Relaxed structures from a DFT study of Ti(NMe2)4 adsorbed on bare cubic TaN(100), distorted

They can include metastable forms and reference structures, such as a clean host or a free molecule. Learned potentials proposed many of the starting structures, and made any amorphous part.

A slab (C8H24N52Ta48Ti), relaxed in r2SCAN+rVV10 with the first 32 atoms held:
133
Lattice="12.4087 0 0 0 12.4087 0 0 0 29" pbc="T T F"
N 0 0 5
N 3.102 0 5
N 6.204 0 5
N 9.306 0 5
Ta 1.551 1.551 5
Ta 4.653 1.551 5
Ta 7.755 1.551 5
Ta 10.858 1.551 5
N 0 3.102 5
N 3.102 3.102 5
N 6.204 3.102 5
N 9.306 3.102 5
Ta 1.551 4.653 5
Ta 4.653 4.653 5
Ta 7.755 4.653 5
Ta 10.858 4.653 5
N 0 6.204 5
N 3.102 6.204 5
N 6.204 6.204 5
N 9.306 6.204 5
Ta 1.551 7.755 5
Ta 4.653 7.755 5
Ta 7.755 7.755 5
Ta 10.858 7.755 5
N 0 9.306 5
N 3.102 9.306 5
N 6.204 9.306 5
N 9.306 9.306 5
Ta 1.551 10.858 5
Ta 4.653 10.858 5
Ta 7.755 10.858 5
Ta 10.858 10.858 5
Ta 2.915 -0.001 7.145
N 4.606 1.372 7.087
N 10.82 1.383 7.104
N 1.565 1.737 7.129
N 7.775 1.728 7.128
N 1.568 4.467 7.125
N 7.75 4.471 7.138
N 4.625 4.812 7.103
N 10.805 4.825 7.095
Ta 2.943 6.2 7.149
Ta 9.095 6.183 7.141
N 4.622 7.582 7.09
N 10.797 7.576 7.102
N 1.576 7.934 7.133
N 7.774 7.937 7.109
N 1.567 10.665 7.136
N 7.777 10.666 7.137
N 4.604 11.022 7.101
N 10.83 11.028 7.099
Ta 9.135 12.403 7.124
Ta 0.089 0.002 7.215
Ta 3.29 3.102 7.152
Ta 6.067 3.118 7.23
Ta 9.475 3.104 7.165
Ta 12.273 3.101 7.203
Ta 0.074 6.204 7.195
Ta 3.294 9.296 7.169
Ta 6.052 9.292 7.204
Ta 9.497 9.315 7.15
Ta 12.279 9.298 7.191
Ta 6.289 12.403 7.204
Ta 6.26 6.189 7.285
Ta 1.425 1.447 9.233
Ta 7.636 1.414 9.233
Ta 4.759 1.454 9.205
Ta 10.961 1.487 9.217
Ta 1.404 4.749 9.219
Ta 10.98 4.716 9.211
Ta 1.4 7.661 9.23
Ta 7.675 7.686 9.204
Ta 10.977 7.69 9.21
Ta 1.429 10.946 9.236
Ta 10.961 10.911 9.211
Ta 4.77 10.963 9.218
Ta 7.625 10.969 9.236
N 3.101 3.086 9.26
N 9.324 3.103 9.313
N 3.102 9.308 9.3
N 9.326 9.3 9.312
Ta 4.733 4.701 9.374
Ta 7.652 4.734 9.412
N 3.047 6.21 9.386
N 9.316 6.214 9.364
Ta 4.739 7.702 9.383
N 3.076 12.403 9.434
N 9.295 12.398 9.421
N 6.256 3.051 9.497
N 6.252 9.33 9.491
N 0.027 3.092 9.569
N 0.023 9.308 9.576
N 12.381 6.206 9.934
N 12.384 12.405 9.882
N 6.199 0.003 9.965
N 6.311 6.34 10.091
H 4.021 2.284 11.612
N 4.404 4.364 11.604
N 7.78 4.811 11.646
N 4.707 7.764 11.629
H 2.351 3.87 11.657
H 2.695 5.613 11.734
H 2.605 7.435 11.717
H 5.733 2.724 11.837
H 7.581 2.703 11.836
H 9.751 5.593 11.893
Ti 5.806 5.825 11.923
H 8.481 6.809 11.896
H 6.631 8.606 11.982
H 5.324 9.78 11.957
C 4.716 3.009 12.076
C 3.033 4.637 12.059
C 8.716 5.785 12.215
C 3.393 7.982 12.241
H 3.119 9.045 12.197
H 9.162 3.332 12.268
C 8.085 3.544 12.317
C 5.584 8.754 12.263
H 4.566 2.918 13.159
H 2.956 4.586 13.152
H 8.688 5.748 13.307
H 3.385 7.669 13.295
H 7.789 3.573 13.374
H 5.497 8.698 13.352
N 6.031 6.071 13.863
H 7.483 7.603 13.973
H 4.607 4.571 14.286
C 6.883 6.963 14.619
C 5.267 5.269 14.798
H 7.574 6.402 15.269
H 6.293 7.616 15.28
H 5.924 4.679 15.456
H 4.641 5.897 15.452

A slab (C8H24N52Ta48Ti), relaxed in r2SCAN+rVV10 with the first 32 atoms held:
133
Lattice="12.4087 0 0 0 12.4087 0 0 0 29" pbc="T T F"
N 0 0 5
N 3.102 0 5
N 6.204 0 5
N 9.306 0 5
Ta 1.551 1.551 5
Ta 4.653 1.551 5
Ta 7.755 1.551 5
Ta 10.858 1.551 5
N 0 3.102 5
N 3.102 3.102 5
N 6.204 3.102 5
N 9.306 3.102 5
Ta 1.551 4.653 5
Ta 4.653 4.653 5
Ta 7.755 4.653 5
Ta 10.858 4.653 5
N 0 6.204 5
N 3.102 6.204 5
N 6.204 6.204 5
N 9.306 6.204 5
Ta 1.551 7.755 5
Ta 4.653 7.755 5
Ta 7.755 7.755 5
Ta 10.858 7.755 5
N 0 9.306 5
N 3.102 9.306 5
N 6.204 9.306 5
N 9.306 9.306 5
Ta 1.551 10.858 5
Ta 4.653 10.858 5
Ta 7.755 10.858 5
Ta 10.858 10.858 5
N 4.634 1.37 7.11
N 10.833 1.373 7.133
N 1.611 1.73 7.102
N 7.786 1.725 7.089
Ta 3.314 3.123 7.14
Ta 9.465 3.106 7.149
N 1.603 4.481 7.095
N 7.784 4.494 7.103
N 4.658 4.835 7.138
N 10.84 4.839 7.125
N 4.633 7.578 7.128
N 10.844 7.569 7.128
N 1.588 7.924 7.104
N 7.803 7.935 7.087
Ta 3.273 9.312 7.123
Ta 9.494 9.307 7.145
N 1.578 10.687 7.099
N 7.805 10.692 7.101
N 4.631 11.049 7.137
N 10.842 11.05 7.136
Ta 0.13 0.008 7.192
Ta 6.356 0.014 7.205
Ta 9.114 0.01 7.168
Ta 12.335 3.102 7.195
Ta 0.136 6.205 7.204
Ta 2.934 6.202 7.165
Ta 6.341 6.188 7.23
Ta 9.118 6.204 7.152
Ta 6.12 9.312 7.205
Ta 12.319 9.304 7.215
Ta 2.911 12.4 7.15
Ta 6.147 3.118 7.285
Ta 1.432 1.616 9.21
Ta 4.734 1.62 9.205
Ta 11.008 1.645 9.23
Ta 1.429 4.591 9.211
Ta 11.005 4.557 9.219
Ta 1.448 7.818 9.216
Ta 4.773 7.892 9.233
Ta 7.649 7.851 9.204
Ta 10.984 7.858 9.233
Ta 4.784 10.746 9.236
Ta 1.448 10.806 9.211
Ta 7.638 10.752 9.218
Ta 10.98 10.769 9.235
N 3.083 0.006 9.313
N 3.085 6.203 9.314
N 9.307 6.221 9.26
N 9.307 12.406 9.3
Ta 7.672 1.603 9.382
N 3.093 3.092 9.364
N 9.361 3.097 9.386
Ta 4.757 4.57 9.413
Ta 7.676 4.606 9.374
N 3.114 9.317 9.42
N 9.332 9.312 9.433
N 6.152 6.255 9.497
N 6.157 12.385 9.492
N 12.381 6.215 9.571
N 12.386 12.407 9.577
N 0.028 3.101 9.933
N 0.025 9.31 9.879
N 6.21 9.303 9.964
N 6.1 2.965 10.09
N 7.71 1.543 11.627
N 4.628 4.486 11.648
N 8.001 4.947 11.604
H 8.364 7.03 11.607
H 9.809 1.892 11.711
H 9.722 3.713 11.732
H 10.049 5.459 11.664
H 4.807 6.595 11.841
H 6.658 6.575 11.839
H 3.949 2.48 11.896
Ti 6.605 3.479 11.923
H 2.665 3.682 11.892
H 5.795 0.683 11.986
H 7.114 11.93 11.955
C 9.373 4.684 12.061
C 7.677 6.299 12.075
H 9.311 0.278 12.193
C 9.028 1.338 12.237
C 3.702 3.501 12.215
C 6.845 0.545 12.263
C 4.309 5.749 12.32
H 3.231 5.951 12.269
H 9.448 4.73 13.154
H 7.832 6.394 13.157
H 9.034 1.652 13.29
H 3.729 3.538 13.307
H 6.935 0.599 13.351
H 4.604 5.721 13.378
N 6.383 3.23 13.863
H 4.947 1.682 13.973
H 7.788 4.748 14.284
C 5.54 2.329 14.619
C 7.136 4.042 14.797
H 6.139 1.682 15.281
H 4.845 2.882 15.27
H 7.77 3.423 15.452
H 6.472 4.625 15.454

A slab (C8H24N52Ta48Ti), relaxed in r2SCAN+rVV10 with the first 32 atoms held:
133
Lattice="12.4087 0 0 0 12.4087 0 0 0 29" pbc="T T F"
N 0 0 5
N 3.102 0 5
N 6.204 0 5
N 9.306 0 5
Ta 1.551 1.551 5
Ta 4.653 1.551 5
Ta 7.755 1.551 5
Ta 10.858 1.551 5
N 0 3.102 5
N 3.102 3.102 5
N 6.204 3.102 5
N 9.306 3.102 5
Ta 1.551 4.653 5
Ta 4.653 4.653 5
Ta 7.755 4.653 5
Ta 10.858 4.653 5
N 0 6.204 5
N 3.102 6.204 5
N 6.204 6.204 5
N 9.306 6.204 5
Ta 1.551 7.755 5
Ta 4.653 7.755 5
Ta 7.755 7.755 5
Ta 10.858 7.755 5
N 0 9.306 5
N 3.102 9.306 5
N 6.204 9.306 5
N 9.306 9.306 5
Ta 1.551 10.858 5
Ta 4.653 10.858 5
Ta 7.755 10.858 5
Ta 10.858 10.858 5
N 4.594 1.384 7.116
N 10.816 1.366 7.131
N 1.556 1.742 7.114
N 7.755 1.736 7.128
Ta 9.446 3.145 7.132
N 1.55 4.423 7.095
N 7.769 4.556 7.103
N 10.871 4.833 7.106
N 4.672 4.858 7.067
Ta 2.918 6.163 7.144
N 4.662 7.535 7.094
N 10.964 7.584 7.121
N 1.605 7.908 7.111
N 7.662 7.893 7.081
Ta 9.391 9.172 7.14
Ta 3.314 9.281 7.147
N 1.629 10.672 7.104
N 7.775 10.656 7.135
N 10.79 10.966 7.134
N 4.573 11.051 7.098
Ta 9.127 12.399 7.1
Ta 2.885 0.006 7.152
Ta 3.29 3.13 7.157
Ta 6.045 3.124 7.169
Ta 0.177 6.17 7.201
Ta 9.215 6.279 7.239
Ta 6.043 9.301 7.21
Ta 12.352 9.312 7.218
Ta 0.126 12.388 7.19
Ta 6.282 12.4 7.209
Ta 12.253 3.107 7.269
Ta 6.374 6.196 7.347
Ta 4.759 1.403 9.216
Ta 7.615 1.396 9.218
Ta 1.476 1.553 9.202
Ta 10.953 1.648 9.213
Ta 1.504 4.65 9.19
Ta 4.692 4.617 9.179
Ta 4.702 7.801 9.192
Ta 1.453 7.876 9.223
Ta 11.016 7.908 9.222
Ta 10.986 10.749 9.232
Ta 1.43 10.779 9.227
Ta 4.751 10.941 9.219
Ta 7.606 10.973 9.24
N 9.291 3.057 9.343
N 9.313 9.341 9.329
N 9.284 12.399 9.343
N 6.184 3.043 9.405
N 3.141 3.056 9.396
Ta 10.972 4.574 9.358
Ta 7.692 4.701 9.433
N 3.063 6.226 9.386
Ta 7.766 7.678 9.363
N 3.135 9.336 9.419
N 3.053 12.389 9.408
N 0.019 6.237 9.456
N 9.443 6.211 9.494
N 6.232 9.317 9.523
N 6.068 6.227 9.593
N 12.361 12.407 9.551
N 0.102 3.078 9.678
N 0.027 9.326 9.974
N 6.178 12.389 9.974
H 8.441 2.565 11.518
H 5.253 4.124 11.556
N 7.357 4.385 11.602
N 10.881 4.731 11.572
N 8.056 7.733 11.56
Ti 8.935 5.788 11.681
H 10.248 2.709 11.772
H 10.11 8.276 11.785
H 8.999 9.635 11.775
H 6.721 2.39 11.906
H 0.551 5.069 11.88
H 11.978 6.535 11.898
H 5.963 7.593 11.888
H 5.793 5.776 11.953
C 7.612 3.012 12.065
C 6.023 4.729 12.09
C 9.105 8.595 12.11
C 11.983 5.483 12.189
H 11.892 3.028 12.316
C 10.877 3.44 12.281
C 6.849 8.036 12.342
H 6.681 9.119 12.365
H 7.856 2.973 13.131
H 5.886 4.47 13.145
H 9.079 8.573 13.201
H 10.507 3.559 13.308
H 11.935 5.407 13.277
H 6.95 7.666 13.37
N 8.952 5.767 13.673
H 10.62 7.086 13.736
H 7.355 4.513 14.247
C 9.947 6.541 14.396
C 8.146 5.113 14.679
H 10.568 5.896 15.04
H 9.474 7.279 15.065
H 8.755 4.451 15.32
H 7.675 5.844 15.357

A slab (C8H24N52Ta48Ti, net moment 0.8 μB), relaxed in r2SCAN+rVV10 with the first 32 atoms held:
133
Lattice="12.4087 0 0 0 12.4087 0 0 0 29" pbc="T T F"
N 0 0 5
N 3.102 0 5
N 6.204 0 5
N 9.306 0 5
Ta 1.551 1.551 5
Ta 4.653 1.551 5
Ta 7.755 1.551 5
Ta 10.858 1.551 5
N 0 3.102 5
N 3.102 3.102 5
N 6.204 3.102 5
N 9.306 3.102 5
Ta 1.551 4.653 5
Ta 4.653 4.653 5
Ta 7.755 4.653 5
Ta 10.858 4.653 5
N 0 6.204 5
N 3.102 6.204 5
N 6.204 6.204 5
N 9.306 6.204 5
Ta 1.551 7.755 5
Ta 4.653 7.755 5
Ta 7.755 7.755 5
Ta 10.858 7.755 5
N 0 9.306 5
N 3.102 9.306 5
N 6.204 9.306 5
N 9.306 9.306 5
Ta 1.551 10.858 5
Ta 4.653 10.858 5
Ta 7.755 10.858 5
Ta 10.858 10.858 5
N 4.602 1.341 7.092
N 10.796 1.456 7.133
N 1.61 1.742 7.099
N 7.79 1.708 7.122
Ta 9.374 3.24 7.132
N 1.597 4.472 7.094
N 7.644 4.524 7.124
N 4.623 4.829 7.104
N 10.953 4.816 7.143
Ta 9.215 6.083 7.135
N 4.622 7.558 7.087
N 10.83 7.592 7.136
N 7.806 7.848 7.115
N 1.608 7.958 7.1
Ta 9.458 9.346 7.104
N 1.592 10.688 7.104
N 7.748 10.661 7.145
N 4.612 11.023 7.115
Ta 9.177 12.369 7.107
Ta 0.148 0.027 7.192
Ta 2.885 0.007 7.163
Ta 3.334 3.097 7.154
Ta 6.032 3.103 7.212
Ta 12.344 3.106 7.248
Ta 0.178 6.223 7.196
Ta 2.912 6.209 7.169
Ta 3.335 9.288 7.167
Ta 6.052 9.268 7.195
Ta 12.328 9.316 7.228
N 10.882 11.047 7.162
Ta 6.291 12.391 7.222
Ta 6.252 6.184 7.327
Ta 4.783 1.438 9.211
Ta 7.637 1.406 9.224
Ta 1.42 1.626 9.218
Ta 10.978 1.678 9.229
Ta 10.984 4.549 9.242
Ta 1.427 4.588 9.213
Ta 7.666 7.655 9.216
Ta 1.419 7.852 9.218
Ta 10.99 7.881 9.232
Ta 10.977 10.748 9.245
Ta 1.423 10.784 9.223
Ta 4.79 10.965 9.229
Ta 7.635 10.977 9.24
N 3.121 3.084 9.293
N 9.303 3.094 9.345
N 3.05 6.216 9.343
N 9.343 6.223 9.329
N 3.12 9.332 9.331
N 9.319 9.309 9.343
Ta 4.756 4.712 9.378
Ta 7.667 4.744 9.433
Ta 4.744 7.683 9.394
N 3.065 12.404 9.368
N 9.307 12.403 9.353
N 12.363 0.013 9.543
N 6.258 3.058 9.485
N 12.382 6.218 9.549
N 6.261 9.321 9.485
N 0.028 3.104 9.917
N 0.019 9.318 9.935
N 6.212 12.407 9.972
N 6.312 6.338 10.127
H 4.097 2.301 11.623
N 4.427 4.4 11.618
N 7.817 4.767 11.645
H 2.514 7.422 11.646
N 4.614 7.766 11.622
H 2.384 3.841 11.719
H 2.682 5.596 11.665
H 7.649 2.654 11.806
H 5.787 2.798 11.891
H 9.779 5.58 11.891
H 8.486 6.773 11.911
Ti 5.839 5.869 11.991
H 6.519 8.635 12.005
H 5.197 9.796 11.951
C 4.757 3.054 12.099
C 3.048 4.654 12.056
H 2.997 9.05 12.118
H 9.235 3.292 12.219
C 8.74 5.749 12.219
C 3.281 7.99 12.183
C 8.156 3.494 12.286
C 5.464 8.771 12.265
H 4.578 2.964 13.178
H 2.973 4.68 13.151
H 3.236 7.69 13.239
H 7.877 3.503 13.349
H 8.716 5.705 13.312
H 5.362 8.722 13.354
N 6.118 6.178 13.908
H 7.554 7.72 13.963
H 4.7 4.676 14.324
C 6.969 7.09 14.635
C 5.355 5.377 14.842
H 7.675 6.552 15.287
H 6.383 7.756 15.289
H 6.009 4.786 15.503
H 4.721 6.001 15.492

A slab (C8H24N52Ta48Ti), relaxed in rev-vdW-DF2 with the first 32 atoms held:
133
Lattice="12.4534 0 0 0 12.4534 0 0 0 29.1044" pbc="T T F"
N 0 0 5.018
N 3.113 0 5.018
N 6.226 0 5.018
N 9.339 0 5.018
Ta 1.557 1.557 5.018
Ta 4.67 1.557 5.018
Ta 7.783 1.557 5.018
Ta 10.897 1.557 5.018
N 0 3.113 5.018
N 3.113 3.113 5.018
N 6.226 3.113 5.018
N 9.339 3.113 5.018
Ta 1.557 4.67 5.018
Ta 4.67 4.67 5.018
Ta 7.783 4.67 5.018
Ta 10.897 4.67 5.018
N 0 6.226 5.018
N 3.113 6.226 5.018
N 6.226 6.226 5.018
N 9.339 6.226 5.018
Ta 1.557 7.783 5.018
Ta 4.67 7.783 5.018
Ta 7.783 7.783 5.018
Ta 10.897 7.783 5.018
N 0 9.339 5.018
N 3.113 9.339 5.018
N 6.226 9.339 5.018
N 9.339 9.339 5.018
Ta 1.557 10.897 5.018
Ta 4.67 10.897 5.018
Ta 7.783 10.897 5.018
Ta 10.897 10.897 5.018
N 4.636 1.376 7.128
N 1.59 1.741 7.141
N 1.583 4.488 7.133
N 4.653 4.84 7.144
N 4.644 7.602 7.118
N 7.8 7.945 7.134
N 1.593 7.959 7.14
N 1.581 10.717 7.146
N 4.641 11.064 7.142
Ta 0.135 0.007 7.235
N 10.884 1.401 7.167
N 7.8 1.711 7.157
Ta 3.319 3.12 7.174
Ta 6.093 3.134 7.249
Ta 9.463 3.131 7.166
N 7.769 4.51 7.16
N 10.891 4.837 7.156
Ta 0.13 6.231 7.228
Ta 2.954 6.224 7.2
Ta 9.179 6.202 7.168
N 10.871 7.618 7.162
Ta 3.315 9.33 7.196
Ta 6.077 9.315 7.234
Ta 12.36 9.336 7.247
Ta 9.486 9.361 7.154
N 7.783 10.725 7.163
N 10.913 11.064 7.164
Ta 6.324 12.447 7.245
Ta 9.217 12.439 7.154
Ta 2.928 12.451 7.184
Ta 12.355 3.111 7.254
Ta 6.295 6.211 7.301
Ta 4.772 1.471 9.243
Ta 1.45 4.652 9.239
Ta 7.719 7.721 9.24
Ta 7.692 1.434 9.269
Ta 1.459 1.554 9.259
Ta 10.994 1.625 9.273
N 3.127 3.092 9.33
Ta 11.004 4.579 9.264
Ta 1.442 7.816 9.254
Ta 10.997 7.871 9.265
Ta 10.994 10.821 9.271
Ta 1.467 10.876 9.265
Ta 4.777 10.992 9.263
Ta 7.687 11.002 9.273
N 9.343 3.109 9.398
Ta 4.745 4.719 9.426
Ta 7.7 4.766 9.448
N 3.048 6.233 9.419
N 9.371 6.241 9.369
Ta 4.751 7.74 9.424
N 9.341 9.346 9.402
N 3.13 9.354 9.391
N 9.356 12.449 9.424
N 3.073 -0.001 9.452
N 6.274 3.068 9.527
N 6.27 9.37 9.516
N 12.415 6.23 9.615
N 12.422 12.449 9.639
N 0.043 3.101 9.783
N 0.032 9.348 9.805
N 6.226 0.002 9.904
N 6.323 6.355 10.068
H 4.075 2.282 11.669
N 4.411 4.382 11.66
N 7.827 4.904 11.686
H 2.661 5.594 11.73
N 4.77 7.806 11.676
H 2.363 3.829 11.76
H 2.671 7.418 11.797
H 5.783 2.768 11.909
H 7.629 2.788 11.918
H 9.803 5.703 11.898
H 8.517 6.921 11.895
Ti 5.824 5.851 11.952
H 6.691 8.693 11.998
H 5.345 9.845 11.993
C 4.751 3.032 12.142
C 3.032 4.641 12.113
C 8.763 5.897 12.232
H 9.218 3.434 12.346
C 3.457 7.987 12.316
C 5.638 8.818 12.298
H 3.154 9.051 12.28
C 8.133 3.646 12.388
H 4.593 2.939 13.231
H 2.96 4.653 13.216
H 8.748 5.877 13.333
H 3.478 7.67 13.376
H 5.565 8.764 13.396
H 7.831 3.699 13.452
N 6.006 6.055 13.917
H 7.46 7.606 14.016
H 4.577 4.552 14.373
C 6.862 6.958 14.668
C 5.249 5.26 14.869
H 7.563 6.399 15.323
H 6.266 7.614 15.338
H 5.919 4.673 15.533
H 4.629 5.901 15.532

A slab (C8H24N52Ta48Ti, net moment 0.6 μB), relaxed in vdW-DF2 with the first 32 atoms held:
133
Lattice="12.7711 0 0 0 12.7711 0 0 0 29.8468" pbc="T T F"
N 0 0 5.146
N 3.193 0 5.146
N 6.385 0 5.146
N 9.578 0 5.146
Ta 1.596 1.596 5.146
Ta 4.789 1.596 5.146
Ta 7.981 1.596 5.146
Ta 11.175 1.596 5.146
N 0 3.193 5.146
N 3.193 3.193 5.146
N 6.385 3.193 5.146
N 9.578 3.193 5.146
Ta 1.596 4.789 5.146
Ta 4.789 4.789 5.146
Ta 7.981 4.789 5.146
Ta 11.175 4.789 5.146
N 0 6.385 5.146
N 3.193 6.385 5.146
N 6.385 6.385 5.146
N 9.578 6.385 5.146
Ta 1.596 7.981 5.146
Ta 4.789 7.981 5.146
Ta 7.981 7.981 5.146
Ta 11.175 7.981 5.146
N 0 9.578 5.146
N 3.193 9.578 5.146
N 6.385 9.578 5.146
N 9.578 9.578 5.146
Ta 1.596 11.175 5.146
Ta 4.789 11.175 5.146
Ta 7.981 11.175 5.146
Ta 11.175 11.175 5.146
N 4.736 1.394 7.309
N 8.035 1.696 7.34
N 1.674 1.804 7.315
Ta 9.612 3.374 7.342
N 1.649 4.63 7.317
N 7.846 4.689 7.337
N 4.754 4.966 7.335
Ta 9.518 6.228 7.346
N 4.757 7.766 7.296
N 11.123 7.887 7.349
N 8.03 8.058 7.319
N 1.663 8.189 7.318
Ta 9.665 9.723 7.32
N 1.651 11.015 7.333
N 4.742 11.333 7.328
Ta 9.522 12.646 7.328
Ta 0.191 0.041 7.405
Ta 2.954 0.016 7.377
N 11.12 1.522 7.354
Ta 3.452 3.193 7.377
Ta 6.201 3.192 7.436
N 11.291 4.934 7.364
Ta 0.193 6.425 7.401
Ta 2.986 6.405 7.387
Ta 3.449 9.55 7.391
Ta 6.197 9.53 7.414
N 7.898 11.013 7.373
N 11.282 11.341 7.379
Ta 12.737 3.195 7.503
Ta 12.729 9.591 7.501
Ta 6.443 12.751 7.495
Ta 6.404 6.359 7.591
Ta 7.855 1.422 9.52
Ta 4.954 1.452 9.515
Ta 1.441 1.718 9.543
Ta 11.314 1.749 9.534
Ta 1.444 4.692 9.517
Ta 7.867 7.861 9.503
Ta 1.425 8.107 9.53
Ta 11.31 8.143 9.531
Ta 1.453 11.069 9.55
Ta 4.958 11.309 9.542
N 9.576 0.003 9.603
N 3.198 3.2 9.554
N 9.605 3.202 9.601
Ta 11.34 4.65 9.555
N 3.155 6.401 9.596
N 9.581 6.418 9.572
N 3.189 9.586 9.586
N 9.604 9.589 9.589
Ta 11.321 11.045 9.562
Ta 7.856 11.317 9.557
N 3.19 12.769 9.587
Ta 4.912 4.863 9.713
Ta 4.882 7.896 9.733
N 6.45 9.597 9.75
N 12.739 0.021 9.79
N 6.463 3.142 9.767
Ta 7.886 4.9 9.776
N 12.731 6.405 9.784
N 0.026 3.196 10.298
N 0.013 9.59 10.297
N 6.398 12.767 10.318
N 6.529 6.558 10.516
N 4.608 4.571 12.032
N 8.086 4.947 12.042
N 4.795 8.027 12.03
H 2.806 5.723 12.052
H 2.695 7.594 12.115
H 4.279 2.457 12.152
H 7.857 2.823 12.248
H 5.975 2.946 12.298
H 2.564 3.98 12.255
H 10.099 5.689 12.258
H 8.858 6.941 12.278
H 5.293 10.102 12.328
Ti 6.035 6.079 12.404
H 6.676 9.008 12.368
C 3.211 4.829 12.508
C 4.964 3.218 12.561
H 9.472 3.413 12.618
C 9.076 5.917 12.596
C 3.439 8.204 12.626
C 5.625 9.101 12.649
H 3.112 9.249 12.55
C 8.403 3.647 12.704
H 3.179 4.947 13.598
H 4.858 3.183 13.652
H 9.069 5.884 13.689
H 3.438 7.926 13.689
H 5.544 9.064 13.739
H 8.148 3.685 13.772
N 6.334 6.402 14.347
H 7.793 7.944 14.274
H 4.908 4.927 14.908
C 7.236 7.356 15.004
C 5.59 5.644 15.365
H 7.966 6.841 15.648
H 6.679 8.057 15.645
H 6.27 5.081 16.025
H 4.992 6.311 16.006
